Relaxed structures: LaSe2

In LaSe2, one Se atom in 16 (site 1 of 4) was replaced by P, Cl or I. All runs used one cell of 24 atoms, in which the atoms and the lattice relaxed.

LaSe2 (Pma2), relaxed in SOGGA (VASP):
{"group": "Pma2", "cell": {"a": 8.339, "b": 4.18, "c": 8.471}, "sites": [["La", "2b", 0, 0.5, 0.0001], ["La", "2c", 0.25, 0.9702, 0.4473], ["Se", "2a", 0, 0, 0.7265], ["Se", "2b", 0, 0.5, 0.3601], ["Se", "2c", 0.25, 0.4085, 0.7244], ["Se", "2c", 0.25, 0.9926, 0.0879]]}

LaSe2 (Pma2), relaxed in r2SCAN+SOC (our DFT code):
{"group": "Pma2", "cell": {"a": 8.524, "b": 4.28, "c": 8.647}, "sites": [["La", "2a", 0, 0, 0.9996], ["La", "2c", 0.25, 0.4617, 0.4468], ["Se", "2a", 0, 0, 0.358], ["Se", "2b", 0, 0.5, 0.7278], ["Se", "2c", 0.25, 0.4896, 0.0902], ["Se", "2c", 0.25, 0.8872, 0.7239]]}

LaSe2 (Pma2), relaxed in HSE06 (our DFT code):
{"group": "Pma2", "cell": {"a": 8.488, "b": 4.261, "c": 8.621}, "sites": [["La", "2a", 0, 0, 0.9991], ["La", "2c", 0.25, 0.4606, 0.4469], ["Se", "2a", 0, 0, 0.3577], ["Se", "2b", 0, 0.5, 0.7281], ["Se", "2c", 0.25, 0.49, 0.0902], ["Se", "2c", 0.25, 0.8818, 0.7243]]}

P substituting for Se (site 1 of 4) in LaSe2 (Pma2), 1 in 16, relaxed in r2SCAN (our DFT code):
24
Lattice="-0.0316 -8.4795 0 8.3945 -4.2083 0 0.0158 4.2397 8.771" pbc="T T T"
La 4.169 -8.463 0.005
La -0.016 -4.24 0.01
La 4.194 -4.225 0.005
La 0 0 0.211
Se 6.258 -10.526 0.774
Se 2.093 -6.368 0.788
Se 6.27 -6.32 0.788
Se 2.105 -2.162 0.774
Se 4.187 -8.476 3.122
Se -0.016 -4.24 3.114
Se 4.176 -4.211 3.122
P 0 0 3.175
La 2.045 -2.156 3.846
La 6.349 -2.053 3.846
La 2.034 -6.521 3.865
La 6.329 -6.166 3.865
Se 6.315 -8.02 6.361
Se 8.35 -6.39 6.402
Se 4.181 -6.344 6.374
Se 2.048 -4.668 6.361
Se 6.309 -3.782 6.364
Se 4.197 -2.104 6.382
Se 2.085 -0.427 6.364
Se 0.044 2.181 6.402

P substituting for Se (site 1 of 4) in LaSe2 (Pma2), 1 in 16, relaxed in PBEsol (our DFT code):
24
Lattice="-0.0282 -8.3329 0 8.2663 -4.1384 0 0.0141 4.1665 8.6161" pbc="T T T"
La 4.104 -8.318 0.001
La -0.014 -4.166 0.021
La 4.134 -4.154 0.001
La 0 0 0.184
Se 6.164 -10.354 0.75
Se 2.063 -6.25 0.765
Se 6.175 -6.221 0.765
Se 2.074 -2.118 0.75
Se 4.13 -8.326 3.077
Se -0.014 -4.166 3.076
Se 4.109 -4.146 3.077
P 0 0 3.131
La 2.007 -6.385 3.813
La 6.231 -6.086 3.813
La 2.02 -2.109 3.792
La 6.246 -2.03 3.792
Se 6.223 -7.971 6.249
Se 4.119 -6.236 6.25
Se 2.015 -4.5 6.249
Se 6.221 -3.8 6.248
Se 2.046 -0.338 6.248
Se 8.245 -6.262 6.279
Se 4.133 -2.069 6.254
Se 0.021 2.124 6.279

P substituting for Se (site 1 of 4) in LaSe2 (Pma2), 1 in 16, relaxed in SOGGA (VASP):
24
Lattice="-0.0208 -8.281 0 8.2208 -4.1197 0 0.0104 4.1405 8.5718" pbc="T T T"
La 4.086 -8.269 0.008
La -0.01 -4.14 0.021
La 4.114 -4.131 0.008
La 0 0 0.179
Se 6.136 -10.296 0.743
Se 2.064 -2.105 0.743
Se 2.057 -6.211 0.757
Se 6.143 -6.19 0.757
Se 4.113 -8.276 3.067
Se -0.01 -4.14 3.063
Se 4.087 -4.125 3.067
P 0 0 3.118
La 2.001 -6.339 3.793
La 6.199 -6.062 3.793
La 2.01 -2.093 3.774
La 6.21 -2.027 3.774
Se 6.189 -7.948 6.217
Se 4.1 -6.2 6.213
Se 8.205 -6.228 6.243
Se 2.011 -4.453 6.217
Se 6.181 -3.805 6.216
Se 4.11 -2.06 6.217
Se 2.04 -0.315 6.216
Se 0.016 2.108 6.243

P substituting for Se (site 1 of 4) in LaSe2 (Pma2), 1 in 16, relaxed in r2SCAN+SOC (our DFT code):
24
Lattice="-0.0321 -8.4804 0 8.397 -4.2082 0 0.016 4.2402 8.7681" pbc="T T T"
La 4.17 -8.463 0.003
La -0.016 -4.24 0.011
La 4.195 -4.225 0.003
La 0 0 0.212
Se 6.259 -10.527 0.773
Se 2.093 -6.369 0.787
Se 6.272 -6.32 0.787
Se 2.106 -2.162 0.773
Se 4.188 -8.477 3.121
Se -0.016 -4.24 3.114
Se 4.177 -4.212 3.121
P 0 0 3.174
La 2.046 -2.155 3.846
La 6.351 -2.053 3.846
La 2.034 -6.522 3.865
La 6.331 -6.167 3.865
Se 6.318 -8.024 6.358
Se 8.352 -6.391 6.4
Se 4.182 -6.344 6.371
Se 2.047 -4.664 6.358
Se 6.313 -3.784 6.362
Se 4.198 -2.104 6.379
Se 2.084 -0.424 6.362
Se 0.045 2.182 6.4

P substituting for Se (site 1 of 4) in LaSe2 (Pma2), 1 in 16, relaxed in HSE06 (our DFT code):
24
Lattice="-0.0132 -8.4578 0 8.3817 -4.2156 0 0.0066 4.2289 8.7032" pbc="T T T"
La 4.179 -8.451 0.003
La 4.19 -4.222 0.003
La 0 0 0.181
Se 6.268 -10.517 0.767
Se 2.096 -6.36 0.778
Se 6.273 -6.313 0.778
Se 2.101 -2.156 0.767
Se 4.194 -8.465 3.099
Se -0.007 -4.229 3.084
Se 4.175 -4.209 3.099
P 0 0 3.164
La 2.048 -6.513 3.844
La 6.321 -6.16 3.844
La 2.044 -2.168 3.83
La 6.337 -2.047 3.83
Se 6.298 -7.99 6.312
Se 4.184 -6.337 6.326
Se 2.07 -4.683 6.312
Se 6.283 -3.766 6.317
Se 4.191 -2.108 6.336
Se 2.098 -0.45 6.317
Se 8.326 -6.406 6.356
Se 0.056 2.19 6.356
La 0 0 8.683

Cl substituting for Se (site 1 of 4) in LaSe2 (Pma2), 1 in 16, relaxed in r2SCAN (our DFT code):
24
Lattice="0.1019 -8.6187 0 8.6139 -4.4109 0 -0.0509 4.3094 8.5227" pbc="T T T"
La 0.051 -4.309 0.027
Se 6.566 -10.837 0.794
Se 2.191 -6.552 0.778
Se 6.525 -6.477 0.778
Se 2.15 -2.192 0.794
Cl 0 0 3.047
Se 4.372 -8.643 3.06
Se 4.344 -4.387 3.06
Se 0.051 -4.309 3.079
La 2.246 -6.615 3.852
La 6.469 -6.415 3.852
La 2.239 -2.406 3.877
La 6.375 -2.005 3.877
Se 6.563 -4.038 6.133
Se 2.051 -0.372 6.133
Se 6.603 -8.323 6.156
Se 4.358 -6.515 6.198
Se 2.113 -4.707 6.156
Se 8.536 -2.309 6.158
Se 4.307 -2.205 6.209
Se 0.077 -2.101 6.158
La 0.051 -4.309 8.434
La 4.331 -4.361 8.473
La 4.283 -0.05 8.473

Cl substituting for Se (site 1 of 4) in LaSe2 (Pma2), 1 in 16, relaxed in PBEsol (our DFT code):
24
Lattice="0.081 -8.4505 0 8.4433 -4.3059 0 -0.0405 4.2252 8.4216" pbc="T T T"
La 0.04 -4.225 0.017
Se 6.418 -10.621 0.767
Se 2.141 -6.407 0.752
Se 6.383 -6.349 0.752
Se 2.106 -2.136 0.767
Se 4.275 -8.473 3.038
Se 4.25 -4.284 3.038
Cl 0 0 3.028
Se 0.04 -4.225 3.053
La 2.184 -6.454 3.798
La 6.34 -6.302 3.798
La 2.176 -2.305 3.817
La 6.267 -2.001 3.817
Se 6.441 -8.2 6.087
Se 4.262 -6.378 6.116
Se 2.083 -4.556 6.087
Se 6.407 -3.994 6.07
Se 4.222 -2.153 6.126
Se 8.398 -2.222 6.091
Se 0.045 -2.084 6.091
Se 2.037 -0.312 6.07
La 4.248 -4.268 8.387
La 0.04 -4.225 8.353
La 4.196 -0.038 8.387

Cl substituting for Se (site 1 of 4) in LaSe2 (Pma2), 1 in 16, relaxed in SOGGA (VASP):
24
Lattice="0.0776 -8.4036 0 8.3971 -4.2791 0 -0.0388 4.2018 8.3785" pbc="T T T"
La 0.039 -4.202 0.013
Se 2.129 -6.369 0.742
Se 6.345 -6.314 0.742
Se 6.379 -10.561 0.756
Se 2.095 -2.122 0.756
Se 4.251 -8.425 3.027
Se 4.224 -4.258 3.027
Se 0.039 -4.202 3.041
Cl 0 0 3.02
La 2.168 -6.414 3.778
La 6.306 -6.269 3.778
La 2.16 -2.283 3.796
La 6.237 -1.996 3.796
Se 6.368 -3.979 6.041
Se 2.029 -0.3 6.041
Se 6.401 -8.163 6.056
Se 4.237 -6.341 6.082
Se 2.073 -4.52 6.056
Se 8.356 -2.203 6.062
Se 0.041 -2.076 6.062
Se 4.199 -2.14 6.093
La 0.039 -4.202 8.313
La 4.224 -4.243 8.345
La 4.173 -0.036 8.345

Cl substituting for Se (site 1 of 4) in LaSe2 (Pma2), 1 in 16, relaxed in r2SCAN+SOC (our DFT code):
24
Lattice="0.1014 -8.6189 0 8.6153 -4.4106 0 -0.0507 4.3095 8.5209" pbc="T T T"
La 0.051 -4.309 0.026
Se 6.566 -10.838 0.794
Se 2.191 -6.552 0.777
Se 6.526 -6.478 0.777
Se 2.151 -2.192 0.794
Cl 0 0 3.047
Se 4.373 -8.643 3.059
Se 4.344 -4.387 3.059
Se 0.051 -4.309 3.078
La 2.247 -6.613 3.852
La 6.47 -6.417 3.852
La 2.239 -2.404 3.876
La 6.376 -2.006 3.876
Se 6.564 -4.042 6.132
Se 2.051 -0.369 6.132
Se 6.604 -8.327 6.155
Se 4.358 -6.515 6.196
Se 2.113 -4.703 6.155
Se 8.539 -2.308 6.157
Se 4.308 -2.205 6.207
Se 0.076 -2.102 6.157
La 0.051 -4.309 8.432
La 4.332 -4.361 8.471
La 4.284 -0.05 8.471

Cl substituting for Se (site 1 of 4) in LaSe2 (Pma2), 1 in 16, relaxed in HSE06 (our DFT code):
24
Lattice="0.1144 -8.5804 0 8.6029 -4.4039 0 -0.0572 4.2902 8.4946" pbc="T T T"
La 0.057 -4.29 0.034
Se 6.565 -10.794 0.795
Se 2.193 -6.524 0.77
Se 6.524 -6.46 0.77
Se 2.152 -2.19 0.795
Se 4.369 -8.602 3.05
Se 4.349 -4.383 3.05
Cl 0 0 3.022
Se 0.057 -4.29 3.08
La 2.237 -6.599 3.833
La 6.481 -6.385 3.833
La 2.256 -2.421 3.877
La 6.347 -1.983 3.877
Se 6.574 -8.248 6.136
Se 2.143 -4.737 6.136
Se 6.553 -4.012 6.114
Se 8.474 -2.351 6.139
Se 0.129 -2.053 6.139
Se 2.05 -0.392 6.114
Se 4.359 -6.492 6.174
Se 4.301 -2.202 6.201
La 0.057 -4.29 8.374
La 4.325 -4.345 8.446
La 4.278 -0.059 8.446

I substituting for Se (site 1 of 4) in LaSe2 (Pma2), 1 in 16, relaxed in r2SCAN (our DFT code):
24
Lattice="-0.0874 -8.6746 0 8.5638 -4.2505 0 0.0437 4.3373 8.6025" pbc="T T T"
La 4.22 -8.625 0.037
La 4.256 -4.3 0.037
Se 6.36 -10.744 0.796
Se 2.066 -6.525 0.779
Se 6.411 -6.4 0.779
Se 2.117 -2.182 0.796
I 0 0 2.996
Se 4.184 -8.604 3.104
Se -0.044 -4.337 3.122
Se 4.293 -4.321 3.104
La 2.158 -6.509 3.905
La 6.318 -6.416 3.905
La 2.192 -2.387 3.943
La 6.372 -1.863 3.943
Se 6.232 -8.254 6.235
Se 2.245 -4.671 6.235
Se 6.293 -3.93 6.206
Se 8.527 -2.178 6.199
Se 0.037 -2.073 6.199
Se 2.271 -0.32 6.206
Se 4.238 -6.463 6.286
Se 4.282 -2.125 6.265
La -0.044 -4.337 8.284
La 0 0 8.58

I substituting for Se (site 1 of 4) in LaSe2 (Pma2), 1 in 16, relaxed in PBEsol (our DFT code):
24
Lattice="-0.0717 -8.5152 0 8.4054 -4.1863 0 0.0358 4.2576 8.4888" pbc="T T T"
La 4.158 -8.476 0.039
La 4.176 -4.226 0.039
Se 6.259 -10.578 0.772
Se 2.035 -6.407 0.755
Se 6.298 -6.294 0.755
Se 2.074 -2.124 0.772
I 0 0 2.968
Se 4.106 -8.466 3.079
Se -0.036 -4.258 3.079
Se 4.228 -4.236 3.079
La 2.124 -6.369 3.85
La 6.209 -6.333 3.85
La 2.154 -2.307 3.884
La 6.252 -1.879 3.884
Se 6.193 -3.932 6.129
Se 0.012 -2.056 6.107
Se 8.393 -2.131 6.107
Se 2.212 -0.254 6.129
Se 6.131 -8.175 6.156
Se 4.167 -6.351 6.202
Se 2.203 -4.526 6.156
Se 4.203 -2.093 6.188
La -0.036 -4.258 8.21
La 0 0 8.456

I substituting for Se (site 1 of 4) in LaSe2 (Pma2), 1 in 16, relaxed in SOGGA (VASP):
24
Lattice="-0.0615 -8.4604 0 8.367 -4.1691 0 0.0307 4.2302 8.4503" pbc="T T T"
La 4.148 -8.427 0.037
La 4.158 -4.203 0.037
Se 2.032 -6.368 0.745
Se 6.274 -6.261 0.745
Se 6.24 -10.519 0.763
Se 2.065 -2.11 0.763
I 0 0 2.961
Se 4.09 -8.419 3.069
Se -0.031 -4.23 3.07
Se 4.215 -4.21 3.069
La 2.122 -6.329 3.829
La 6.184 -6.301 3.829
La 2.146 -2.289 3.863
La 6.221 -1.88 3.863
Se 6.116 -8.131 6.129
Se 2.19 -4.499 6.129
Se 6.175 -3.914 6.102
Se 8.355 -2.125 6.08
Se 0.012 -2.044 6.08
Se 2.192 -0.255 6.102
Se 4.153 -6.315 6.175
Se 4.183 -2.085 6.162
La -0.031 -4.23 8.185
La 0 0 8.422

I substituting for Se (site 1 of 4) in LaSe2 (Pma2), 1 in 16, relaxed in r2SCAN+SOC (our DFT code):
24
Lattice="-0.0842 -8.6758 0 8.5617 -4.2542 0 0.0421 4.3379 8.6035" pbc="T T T"
La 4.223 -8.628 0.037
La 4.255 -4.302 0.037
Se 6.362 -10.749 0.796
Se 2.068 -6.528 0.779
Se 6.409 -6.402 0.779
Se 2.116 -2.181 0.796
I 0 0 2.999
Se 4.185 -8.608 3.105
Se -0.042 -4.338 3.121
Se 4.293 -4.322 3.105
La 2.161 -6.509 3.903
La 6.317 -6.421 3.903
La 2.192 -2.386 3.942
La 6.369 -1.868 3.942
Se 6.235 -8.258 6.235
Se 2.243 -4.672 6.235
Se 6.295 -3.934 6.208
Se 8.526 -2.179 6.2
Se 0.036 -2.075 6.2
Se 2.266 -0.32 6.208
Se 4.239 -6.465 6.286
Se 4.281 -2.127 6.267
La -0.042 -4.338 8.289
La 0 0 8.581

I substituting for Se (site 1 of 4) in LaSe2 (Pma2), 1 in 16, relaxed in HSE06 (our DFT code):
24
Lattice="-0.0669 -8.6273 0 8.4999 -4.2469 0 0.0335 4.3137 8.6079" pbc="T T T"
La 4.195 -8.59 0.019
La -0.033 -4.314 0.006
La 4.238 -4.284 0.019
Se 6.331 -10.7 0.795
Se 2.062 -6.497 0.781
Se 6.371 -6.377 0.781
Se 2.102 -2.174 0.795
I 0 0 3
Se 4.16 -8.573 3.1
Se -0.033 -4.314 3.13
Se 4.273 -4.302 3.1
La 2.162 -6.484 3.897
La 6.271 -6.391 3.897
La 2.183 -2.391 3.932
La 6.317 -1.856 3.932
Se 6.227 -8.169 6.236
Se 2.206 -4.705 6.236
Se 6.292 -3.851 6.213
Se 8.434 -2.204 6.216
Se 0.066 -2.043 6.216
Se 2.208 -0.396 6.213
Se 4.217 -6.437 6.291
Se 4.25 -2.123 6.279
La -0.033 -4.314 8.313
